Relaxed structures from a DFT study of CH3C(CH3)NCHC adsorbed on Si-terminated NiSi2(111)

They can include metastable forms and reference structures, such as a clean host or a free molecule. Learned potentials proposed many of the starting structures, and made any amorphous part.

A slab (C5H7NNi36Si72), relaxed in rev-vdW-DF2 with the first 54 atoms held:
121
Lattice="11.5344 0 0 -5.7672 9.9891 0 0 0 30" pbc="T T F"
Si 0 2.22 6
Si 3.845 2.22 6
Si 7.69 2.22 6
Si -1.922 5.55 6
Si 1.922 5.55 6
Si 5.767 5.55 6
Si -3.845 8.879 6
Si 0 8.879 6
Si 3.845 8.879 6
Ni 1.922 1.11 6.785
Ni 5.767 1.11 6.785
Ni 9.612 1.11 6.785
Ni 0 4.44 6.785
Ni 3.845 4.44 6.785
Ni 7.69 4.44 6.785
Ni -1.922 7.769 6.785
Ni 1.922 7.769 6.785
Ni 5.767 7.769 6.785
Si 0 0 7.57
Si 3.845 0 7.57
Si 7.69 0 7.57
Si -1.922 3.33 7.57
Si 1.922 3.33 7.57
Si 5.767 3.33 7.57
Si -3.845 6.659 7.57
Si 0 6.659 7.57
Si 3.845 6.659 7.57
Si 1.922 1.11 9.139
Si 5.767 1.11 9.139
Si 9.612 1.11 9.139
Si 0 4.44 9.139
Si 3.845 4.44 9.139
Si 7.69 4.44 9.139
Si -1.922 7.769 9.139
Si 1.922 7.769 9.139
Si 5.767 7.769 9.139
Ni 0 0 9.924
Ni 3.845 0 9.924
Ni 7.69 0 9.924
Ni -1.922 3.33 9.924
Ni 1.922 3.33 9.924
Ni 5.767 3.33 9.924
Ni -3.845 6.659 9.924
Ni 0 6.659 9.924
Ni 3.845 6.659 9.924
Si 0 2.22 10.709
Si 3.845 2.22 10.709
Si 7.69 2.22 10.709
Si -1.922 5.55 10.709
Si 1.922 5.55 10.709
Si 5.767 5.55 10.709
Si -3.845 8.879 10.709
Si 0 8.879 10.709
Si 3.845 8.879 10.709
Si -1.889 3.319 12.271
Si 1.961 3.307 12.277
Si 5.797 3.314 12.275
Si 0.03 6.641 12.273
Si 3.878 6.634 12.27
Si -3.813 6.65 12.28
Si -5.732 9.975 12.273
Si -1.888 9.973 12.274
Si 1.95 9.972 12.268
Ni 3.875 8.855 13.036
Ni 0.033 2.205 13.058
Ni 3.885 2.197 13.072
Ni 7.728 2.203 13.058
Ni -1.891 5.536 13.072
Ni 1.957 5.527 13.057
Ni 5.8 5.531 13.072
Ni -3.808 8.877 13.08
Ni 0.035 8.861 13.064
Si 5.813 1.09 13.848
Si 9.648 1.086 13.829
Si 1.954 7.743 13.839
Si 5.807 7.753 13.844
Si 1.964 1.107 13.893
Si 0.037 4.42 13.853
Si 3.877 4.416 13.869
Si 7.727 4.415 13.858
Si -1.887 7.757 13.857
Si 0.037 2.199 15.424
Si 7.767 2.187 15.442
Si 1.98 5.535 15.443
Si 5.835 5.519 15.449
Si 3.842 8.811 15.386
Si 0.043 8.856 15.441
Si 3.927 2.193 15.461
Si -1.863 5.512 15.456
Si -3.789 8.883 15.458
Ni 9.687 1.037 16.128
Ni 5.848 1.085 16.154
Ni 1.993 1.159 16.222
Ni 0.074 4.401 16.163
Ni 3.903 4.422 16.182
Ni 7.759 4.397 16.168
Ni -1.883 7.748 16.161
Ni 1.949 7.732 16.156
Ni 5.824 7.747 16.152
Si -1.853 3.268 16.928
Si 5.825 3.306 16.897
Si -3.796 6.624 16.905
Si 0.038 6.623 16.882
Si 3.907 6.665 16.866
Si 5.75 9.864 16.95
Si -1.82 9.958 16.945
Si 1.996 9.955 16.887
Si 2.001 3.341 16.975
C 1.073 0.946 17.924
N 1.674 3.041 18.863
H 3.141 5.245 18.95
C 0.992 1.806 18.954
H 1.513 5.868 19.214
C 2.305 5.235 19.668
H 0.325 1.667 19.809
C 1.788 3.865 19.882
H 2.619 5.705 20.607
C 1.298 3.468 21.238
H 0.195 3.517 21.276
H 1.585 2.436 21.489
H 1.69 4.148 22.002

A slab (C5H7NNi36Si72), relaxed in rev-vdW-DF2 with the first 54 atoms held:
121
Lattice="11.5344 0 0 -5.7672 9.9891 0 0 0 30" pbc="T T F"
Si 0 2.22 6
Si 3.845 2.22 6
Si 7.69 2.22 6
Si -1.922 5.55 6
Si 1.922 5.55 6
Si 5.767 5.55 6
Si -3.845 8.879 6
Si 0 8.879 6
Si 3.845 8.879 6
Ni 1.922 1.11 6.785
Ni 5.767 1.11 6.785
Ni 9.612 1.11 6.785
Ni 0 4.44 6.785
Ni 3.845 4.44 6.785
Ni 7.69 4.44 6.785
Ni -1.922 7.769 6.785
Ni 1.922 7.769 6.785
Ni 5.767 7.769 6.785
Si 0 0 7.57
Si 3.845 0 7.57
Si 7.69 0 7.57
Si -1.922 3.33 7.57
Si 1.922 3.33 7.57
Si 5.767 3.33 7.57
Si -3.845 6.659 7.57
Si 0 6.659 7.57
Si 3.845 6.659 7.57
Si 1.922 1.11 9.139
Si 5.767 1.11 9.139
Si 9.612 1.11 9.139
Si 0 4.44 9.139
Si 3.845 4.44 9.139
Si 7.69 4.44 9.139
Si -1.922 7.769 9.139
Si 1.922 7.769 9.139
Si 5.767 7.769 9.139
Ni 0 0 9.924
Ni 3.845 0 9.924
Ni 7.69 0 9.924
Ni -1.922 3.33 9.924
Ni 1.922 3.33 9.924
Ni 5.767 3.33 9.924
Ni -3.845 6.659 9.924
Ni 0 6.659 9.924
Ni 3.845 6.659 9.924
Si 0 2.22 10.709
Si 3.845 2.22 10.709
Si 7.69 2.22 10.709
Si -1.922 5.55 10.709
Si 1.922 5.55 10.709
Si 5.767 5.55 10.709
Si -3.845 8.879 10.709
Si 0 8.879 10.709
Si 3.845 8.879 10.709
Si -1.886 3.313 12.269
Si 1.955 3.314 12.275
Si 5.798 3.315 12.272
Si -3.812 6.649 12.27
Si 0.035 6.642 12.274
Si 3.871 6.638 12.276
Si -5.731 9.97 12.274
Si -1.888 9.978 12.281
Si 1.956 9.965 12.271
Ni 7.727 2.197 13.038
Ni 0.036 2.202 13.06
Ni 3.88 2.217 13.079
Ni -1.891 5.533 13.058
Ni 1.954 5.526 13.071
Ni 5.804 5.535 13.057
Ni -3.805 8.865 13.072
Ni 0.039 8.857 13.071
Ni 3.882 8.856 13.057
Si 5.802 1.091 13.843
Si 9.657 1.083 13.834
Si 7.727 4.415 13.828
Si 1.962 1.097 13.856
Si 0.03 4.419 13.851
Si 3.882 4.436 13.893
Si -1.884 7.745 13.858
Si 1.967 7.744 13.871
Si 5.807 7.748 13.854
Si 7.799 2.148 15.386
Si 0.068 2.194 15.439
Si -1.89 5.514 15.443
Si 5.841 5.524 15.421
Si 3.895 8.859 15.442
Si 3.898 2.219 15.458
Si 1.949 5.518 15.462
Si -3.795 8.838 15.457
Si 0.041 8.845 15.452
Ni 5.822 1.084 16.149
Ni 7.726 4.362 16.127
Ni 1.992 1.084 16.159
Ni 9.696 1.069 16.151
Ni 0.029 4.413 16.155
Ni 3.887 4.484 16.218
Ni -1.881 7.723 16.168
Ni 1.976 7.747 16.183
Ni 5.803 7.725 16.164
Si 7.737 0.001 16.867
Si 5.893 3.204 16.946
Si -1.888 3.292 16.884
Si 1.93 3.297 16.946
Si -3.807 6.593 16.929
Si 0.052 6.633 16.902
Si -5.698 9.947 16.879
Si -1.863 9.951 16.908
Si 3.876 6.665 16.977
C 4.798 4.266 17.925
N 4.183 6.357 18.865
C 4.868 5.125 18.958
H 2.701 8.562 18.962
H 4.336 9.172 19.211
C 3.543 8.547 19.674
H 5.53 4.987 19.817
C 4.049 7.173 19.889
H 3.237 9.023 20.613
C 4.502 6.758 21.252
H 5.603 6.818 21.327
H 4.218 5.72 21.477
H 4.08 7.423 22.014

A slab (C5H7NNi36Si72), relaxed in rev-vdW-DF2 with the first 54 atoms held:
121
Lattice="11.5344 0 0 -5.7672 9.9891 0 0 0 30" pbc="T T F"
Si 0 2.22 6
Si 3.845 2.22 6
Si 7.69 2.22 6
Si -1.922 5.55 6
Si 1.922 5.55 6
Si 5.767 5.55 6
Si -3.845 8.879 6
Si 0 8.879 6
Si 3.845 8.879 6
Ni 1.922 1.11 6.785
Ni 5.767 1.11 6.785
Ni 9.612 1.11 6.785
Ni 0 4.44 6.785
Ni 3.845 4.44 6.785
Ni 7.69 4.44 6.785
Ni -1.922 7.769 6.785
Ni 1.922 7.769 6.785
Ni 5.767 7.769 6.785
Si 0 0 7.57
Si 3.845 0 7.57
Si 7.69 0 7.57
Si -1.922 3.33 7.57
Si 1.922 3.33 7.57
Si 5.767 3.33 7.57
Si -3.845 6.659 7.57
Si 0 6.659 7.57
Si 3.845 6.659 7.57
Si 1.922 1.11 9.139
Si 5.767 1.11 9.139
Si 9.612 1.11 9.139
Si 0 4.44 9.139
Si 3.845 4.44 9.139
Si 7.69 4.44 9.139
Si -1.922 7.769 9.139
Si 1.922 7.769 9.139
Si 5.767 7.769 9.139
Ni 0 0 9.924
Ni 3.845 0 9.924
Ni 7.69 0 9.924
Ni -1.922 3.33 9.924
Ni 1.922 3.33 9.924
Ni 5.767 3.33 9.924
Ni -3.845 6.659 9.924
Ni 0 6.659 9.924
Ni 3.845 6.659 9.924
Si 0 2.22 10.709
Si 3.845 2.22 10.709
Si 7.69 2.22 10.709
Si -1.922 5.55 10.709
Si 1.922 5.55 10.709
Si 5.767 5.55 10.709
Si -3.845 8.879 10.709
Si 0 8.879 10.709
Si 3.845 8.879 10.709
Si -1.895 3.301 12.276
Si 1.94 3.322 12.271
Si 5.814 3.318 12.27
Si -3.788 6.636 12.273
Si 0.008 6.637 12.277
Si 3.877 6.648 12.279
Si -5.733 9.964 12.278
Si -1.888 9.968 12.266
Si 1.95 9.965 12.281
Ni 3.879 2.203 13.028
Ni 1.926 5.549 13.042
Ni 5.835 5.544 13.035
Ni 0.034 2.197 13.056
Ni 7.717 2.195 13.068
Ni -1.889 5.494 13.121
Ni -3.795 8.856 13.063
Ni 0.021 8.861 13.076
Ni 3.879 8.862 13.065
Si 3.882 4.45 13.745
Si 1.963 1.087 13.835
Si 5.794 1.095 13.857
Si 9.648 1.098 13.862
Si 0.05 4.399 13.92
Si 7.711 4.398 13.917
Si -1.886 7.723 13.877
Si 1.953 7.753 13.861
Si 5.812 7.751 13.851
Si 0.041 2.16 15.44
Si 3.898 2.218 15.351
Si 1.919 5.544 15.434
Si 5.861 5.537 15.421
Si -3.765 8.841 15.442
Si 3.894 8.873 15.449
Si 7.731 2.174 15.466
Si -1.868 5.453 15.526
Si 0.025 8.852 15.462
Ni 3.89 4.545 15.97
Ni 2.017 1.085 16.134
Ni 5.767 1.109 16.169
Ni 9.659 1.07 16.168
Ni -1.866 7.678 16.186
Ni 1.961 7.768 16.167
Ni 5.834 7.764 16.155
Ni 0.109 4.343 16.265
Ni 7.679 4.361 16.263
Si 0.09 -0.001 16.874
Si -1.876 3.272 16.945
Si 0.083 6.598 16.945
Si 7.711 6.616 16.92
Si 3.902 6.663 16.881
Si -1.88 9.922 16.903
Si 1.934 9.985 16.891
Si 2.174 3.233 17.014
Si 5.56 3.293 17.055
C 3.779 3.894 17.857
H 4.127 8.775 18.539
N 3.869 6.175 18.744
C 3.618 4.827 18.901
C 3.932 8.482 19.579
C 3.967 7.016 19.778
H 2.934 8.888 19.845
H 3.208 4.519 19.867
H 4.667 8.988 20.225
H 4.671 5.615 21.249
C 3.99 6.478 21.166
H 2.99 6.122 21.481
H 4.301 7.256 21.875
